Relaxed surfaces of HgCd3Te4 (P-43m)

Miller indices refer to the conventional cell with roughly a = 6.6 Å. A slab's termination, or an adsorbate's site, needn't be the most stable one. Unless it was free, the lattice is the bulk crystal's, which may come from another functional.

A (110) slab (18 Cd, 6 Hg and 24 Te atoms), relaxed in r2SCAN+rVV10:
48
Lattice="9.2196 0 0 0 13.0386 0 0 0 28.2213" pbc="T T F"
Te 0 11.481 6.961
Te 4.61 11.455 7.032
Cd 2.281 10.313 7.885
Cd 6.938 10.313 7.885
Hg 0 0.313 9.151
Te 2.359 1.788 9.176
Te 6.861 1.788 9.176
Cd 4.61 0.113 9.334
Te 2.291 8.013 9.522
Te 6.928 8.013 9.522
Cd 4.61 6.701 10.289
Hg 0 6.658 10.353
Te 0 11.401 11.541
Te 4.61 11.339 11.623
Cd 2.32 2.923 11.664
Cd 6.899 2.923 11.664
Cd 2.264 9.766 11.871
Cd 6.956 9.766 11.871
Te 4.61 4.615 12.02
Te 0 4.577 12.072
Cd 0 12.867 13.912
Hg 4.61 12.903 13.943
Te 2.288 1.498 14.12
Te 6.931 1.498 14.12
Te 2.288 8.017 14.101
Te 6.931 8.017 14.101
Cd 0 6.348 14.309
Hg 4.61 6.383 14.278
Te 0 11.096 16.149
Te 4.61 11.134 16.201
Cd 2.264 3.246 16.35
Cd 6.956 3.246 16.35
Te 4.61 4.819 16.598
Cd 2.32 9.442 16.557
Cd 6.899 9.442 16.557
Te 0 4.882 16.68
Hg 0 0.139 17.868
Cd 4.61 0.182 17.933
Te 2.291 1.494 18.7
Te 6.928 1.494 18.7
Cd 4.61 6.632 18.887
Te 2.359 8.307 19.045
Te 6.861 8.307 19.045
Hg 0 6.833 19.071
Cd 2.281 3.794 20.336
Cd 6.938 3.794 20.336
Te 4.61 4.936 21.189
Te 0 4.961 21.261
